Relaxed structures: Pnnm RuAs2(010) on Fd-3m Si(110)

5 cells of RuAs2(010) on 4 of Si(110), with [100] along [001]; the film is strained by +2.7% and +0.1% in the plane and −0.1% along its normal. The learned potential PET-MAD placed the film on the substrate, for up to three pairs of terminations. DFT then relaxed up to 6 Å on each side of the interface, with the rest of the substrate held and the rest of the film rigid, and the same atoms of each slab alone.

The interface (80 As, 8 H, 40 Ru and 96 Si atoms), relaxed in r2SCAN+rVV10:
224
Lattice="0 5.431 0 -15.3612 0 0 0 0 60.48" pbc="T T F"
H -15.353 2.223 6.68
H -11.513 2.223 6.68
H -7.673 2.223 6.68
H -3.832 2.223 6.68
H -13.43 4.58 6.679
H -9.589 4.58 6.679
H -5.749 4.58 6.679
H -1.909 4.58 6.679
Si -13.434 0.02 7.895
Si -9.593 0.02 7.895
Si -5.753 0.02 7.895
Si -1.913 0.02 7.895
Si -15.353 1.355 7.896
Si -11.513 1.355 7.896
Si -7.672 1.355 7.896
Si -3.832 1.355 7.896
Si -15.355 2.723 9.796
Si -11.515 2.723 9.796
Si -7.675 2.723 9.796
Si -3.834 2.723 9.796
Si -13.434 4.077 9.794
Si -9.594 4.077 9.794
Si -5.754 4.077 9.794
Si -1.913 4.077 9.794
Si -13.439 0.004 11.709
Si -9.598 0.004 11.709
Si -5.758 0.004 11.709
Si -1.918 0.004 11.709
Si -15.357 1.359 11.708
Si -11.517 1.359 11.708
Si -7.677 1.359 11.708
Si -3.836 1.359 11.708
Si -11.521 2.716 13.623
Si -7.681 2.716 13.623
Si -3.84 2.716 13.623
Si 0 2.716 13.623
Si -13.441 4.073 13.623
Si -9.601 4.073 13.623
Si -5.76 4.073 13.623
Si -1.92 4.073 13.623
Si -13.441 0 15.543
Si -9.601 0 15.543
Si -5.76 0 15.543
Si -1.92 0 15.543
Si -11.521 1.358 15.543
Si -7.681 1.358 15.543
Si -3.84 1.358 15.543
Si 0 1.358 15.543
Si -11.521 2.716 17.463
Si -7.681 2.716 17.463
Si -3.84 2.716 17.463
Si 0 2.716 17.463
Si -13.441 4.073 17.463
Si -9.601 4.073 17.463
Si -5.76 4.073 17.463
Si -1.92 4.073 17.463
Si -13.441 0 19.383
Si -9.601 0 19.383
Si -5.76 0 19.383
Si -1.92 0 19.383
Si -11.521 1.358 19.383
Si -7.681 1.358 19.383
Si -3.84 1.358 19.383
Si 0 1.358 19.383
Si -11.521 2.716 21.303
Si -7.681 2.716 21.303
Si -3.84 2.716 21.303
Si 0 2.716 21.303
Si -13.441 4.073 21.303
Si -9.601 4.073 21.303
Si -5.76 4.073 21.303
Si -1.92 4.073 21.303
Si -13.441 0 23.224
Si -9.601 0 23.224
Si -5.76 0 23.224
Si -1.92 0 23.224
Si -11.521 1.358 23.224
Si -7.681 1.358 23.224
Si -3.84 1.358 23.224
Si 0 1.358 23.224
Si -7.695 2.739 25.092
Si -3.825 2.737 25.09
Si -5.76 4.052 25.123
Si -15.336 2.717 25.153
Si -11.537 2.714 25.157
Si -13.434 4.117 25.223
Si -9.625 4.087 25.172
Si -1.894 4.079 25.167
Si -7.648 1.316 26.928
Si -3.86 1.313 26.926
Si -5.754 5.388 27.04
Si -9.573 0.011 27.116
Si -11.502 1.389 27.107
Si -0.019 1.372 27.087
Si -1.942 5.427 27.108
Si -13.439 0.022 27.229
Si -7.569 2.749 28.722
Si -3.925 2.743 28.723
Si -0.163 2.83 28.93
Si -11.351 2.859 28.957
Si -9.387 4.18 29.112
Si -5.744 4.168 29.063
Si -2.108 4.17 29.109
Si -13.464 4.163 29.267
As -13.402 1.296 30.563
As -7.362 1.417 30.663
As -4.105 1.412 30.663
As -10.56 1.405 30.755
As -0.889 1.397 30.751
Ru -8.936 5.097 31.341
Ru -5.736 5.107 31.306
Ru -2.523 5.092 31.337
Ru -14.841 4.973 31.513
Ru -11.954 4.973 31.526
As -7.297 3.338 32.227
As -4.163 3.341 32.225
As -13.406 3.151 32.297
As -10.358 3.285 32.314
As -1.087 3.285 32.303
As -14.941 0.491 33.728
As -11.871 0.489 33.73
As -8.795 0.549 33.677
As -2.657 0.549 33.675
As -5.726 0.565 33.654
Ru -13.408 2.263 34.534
Ru -10.313 2.315 34.532
Ru -7.264 2.343 34.496
Ru -4.19 2.342 34.496
Ru -1.136 2.317 34.53
As -8.797 4.104 35.33
As -5.726 4.114 35.314
As -2.654 4.103 35.328
As -14.933 4.049 35.357
As -11.881 4.045 35.359
As -13.405 1.371 36.778
As -10.333 1.371 36.778
As -7.261 1.371 36.778
As -4.189 1.371 36.778
As -1.116 1.371 36.778
Ru -14.942 5.025 37.6
Ru -11.87 5.025 37.6
Ru -8.797 5.025 37.6
Ru -5.725 5.025 37.6
Ru -2.653 5.025 37.6
As -13.405 3.246 38.424
As -10.333 3.246 38.424
As -7.261 3.246 38.424
As -4.189 3.246 38.424
As -1.116 3.246 38.424
As -14.941 0.53 39.871
As -11.869 0.53 39.871
As -8.796 0.53 39.871
As -5.724 0.53 39.871
As -2.652 0.53 39.871
Ru -13.405 2.308 40.693
Ru -10.333 2.308 40.693
Ru -7.261 2.308 40.693
Ru -4.188 2.308 40.693
Ru -1.116 2.308 40.693
As -14.941 4.086 41.517
As -11.868 4.086 41.517
As -8.796 4.086 41.517
As -5.724 4.086 41.517
As -2.652 4.086 41.517
As -13.405 1.371 42.963
As -10.333 1.371 42.963
As -7.261 1.371 42.963
As -4.189 1.371 42.963
As -1.116 1.371 42.963
Ru -14.942 5.025 43.786
Ru -11.87 5.025 43.786
Ru -8.797 5.025 43.786
Ru -5.725 5.025 43.786
Ru -2.653 5.025 43.786
As -13.405 3.246 44.609
As -10.333 3.246 44.609
As -7.261 3.246 44.609
As -4.189 3.246 44.609
As -1.116 3.246 44.609
As -14.941 0.53 46.056
As -11.869 0.53 46.056
As -8.796 0.53 46.056
As -5.724 0.53 46.056
As -2.652 0.53 46.056
Ru -13.405 2.308 46.878
Ru -10.333 2.308 46.878
Ru -7.261 2.308 46.878
Ru -4.188 2.308 46.878
Ru -1.116 2.308 46.878
As -14.941 4.086 47.702
As -11.868 4.086 47.702
As -8.796 4.086 47.702
As -5.724 4.086 47.702
As -2.652 4.086 47.702
As -13.398 1.353 49.134
As -10.326 1.353 49.134
As -7.253 1.353 49.134
As -4.181 1.353 49.134
As -1.109 1.353 49.134
Ru -14.934 5.033 49.959
Ru -11.862 5.033 49.959
Ru -8.79 5.033 49.959
Ru -5.718 5.033 49.959
Ru -2.645 5.033 49.959
As -13.398 3.253 50.767
As -10.325 3.253 50.767
As -7.253 3.253 50.767
As -4.181 3.253 50.767
As -1.109 3.253 50.767
As -14.936 0.566 52.238
As -11.864 0.566 52.238
As -8.791 0.566 52.238
As -5.719 0.566 52.238
As -2.647 0.566 52.238
Ru -13.406 2.385 52.951
Ru -10.334 2.385 52.951
Ru -7.262 2.385 52.951
Ru -4.19 2.385 52.951
Ru -1.117 2.385 52.951
As -14.941 4.101 53.855
As -11.869 4.101 53.855
As -8.797 4.101 53.855
As -5.724 4.101 53.855
As -2.652 4.101 53.855

The strained slab of Pnnm RuAs2(010) alone (80 As and 40 Ru atoms), relaxed in r2SCAN+rVV10:
120
Lattice="0 5.431 0 -15.3612 0 0 0 0 38.4" pbc="T T F"
As -13.339 1.321 7.54
As -10.267 1.32 7.54
As -7.195 1.32 7.539
As -4.123 1.32 7.539
As -1.051 1.32 7.54
Ru -14.876 5.055 8.52
Ru -11.804 5.055 8.52
Ru -8.731 5.054 8.52
Ru -5.659 5.054 8.52
Ru -2.587 5.055 8.52
As -13.339 3.204 9.184
As -10.267 3.204 9.184
As -7.195 3.204 9.184
As -4.123 3.204 9.184
As -1.05 3.204 9.184
As -14.874 0.496 10.665
As -11.802 0.496 10.665
As -8.73 0.497 10.665
As -5.657 0.497 10.665
As -2.585 0.497 10.665
Ru -13.338 2.274 11.479
Ru -10.265 2.274 11.479
Ru -7.193 2.274 11.479
Ru -4.121 2.274 11.479
Ru -1.049 2.274 11.479
As -14.874 4.033 12.296
As -11.802 4.033 12.296
As -8.73 4.033 12.296
As -5.657 4.033 12.296
As -2.585 4.033 12.296
As -13.339 1.335 13.736
As -10.267 1.335 13.736
As -7.195 1.335 13.736
As -4.123 1.335 13.736
As -1.05 1.335 13.736
Ru -14.876 4.989 14.559
Ru -11.804 4.989 14.559
Ru -8.732 4.989 14.559
Ru -5.659 4.989 14.559
Ru -2.587 4.989 14.559
As -13.339 3.21 15.383
As -10.267 3.21 15.383
As -7.195 3.21 15.383
As -4.123 3.21 15.383
As -1.05 3.21 15.383
As -14.875 0.493 16.829
As -11.803 0.493 16.829
As -8.73 0.493 16.829
As -5.658 0.493 16.829
As -2.586 0.493 16.829
Ru -13.339 2.272 17.652
Ru -10.267 2.272 17.652
Ru -7.195 2.272 17.652
Ru -4.122 2.272 17.652
Ru -1.05 2.272 17.652
As -14.875 4.05 18.475
As -11.802 4.05 18.475
As -8.73 4.05 18.475
As -5.658 4.05 18.475
As -2.586 4.05 18.475
As -13.339 1.335 19.922
As -10.267 1.335 19.922
As -7.195 1.335 19.922
As -4.123 1.335 19.922
As -1.05 1.335 19.922
Ru -14.876 4.989 20.744
Ru -11.804 4.989 20.744
Ru -8.732 4.989 20.744
Ru -5.659 4.989 20.744
Ru -2.587 4.989 20.744
As -13.339 3.21 21.568
As -10.267 3.21 21.568
As -7.195 3.21 21.568
As -4.123 3.21 21.568
As -1.05 3.21 21.568
As -14.875 0.493 23.015
As -11.803 0.493 23.015
As -8.73 0.493 23.015
As -5.658 0.493 23.015
As -2.586 0.493 23.015
Ru -13.339 2.272 23.837
Ru -10.267 2.272 23.837
Ru -7.195 2.272 23.837
Ru -4.122 2.272 23.837
Ru -1.05 2.272 23.837
As -14.875 4.05 24.661
As -11.802 4.05 24.661
As -8.73 4.05 24.661
As -5.658 4.05 24.661
As -2.586 4.05 24.661
As -13.332 1.317 26.092
As -10.26 1.317 26.092
As -7.188 1.317 26.092
As -4.115 1.317 26.092
As -1.043 1.317 26.092
Ru -14.868 4.997 26.918
Ru -11.796 4.997 26.918
Ru -8.724 4.997 26.918
Ru -5.652 4.997 26.918
Ru -2.579 4.997 26.918
As -13.332 3.217 27.726
As -10.259 3.217 27.726
As -7.187 3.217 27.726
As -4.115 3.217 27.726
As -1.043 3.217 27.726
As -14.87 0.529 29.196
As -11.798 0.529 29.196
As -8.726 0.529 29.196
As -5.653 0.529 29.196
As -2.581 0.529 29.196
Ru -13.341 2.348 29.909
Ru -10.268 2.348 29.909
Ru -7.196 2.348 29.909
Ru -4.124 2.348 29.909
Ru -1.052 2.348 29.909
As -14.875 4.065 30.814
As -11.803 4.065 30.814
As -8.731 4.065 30.814
As -5.659 4.065 30.814
As -2.586 4.065 30.814
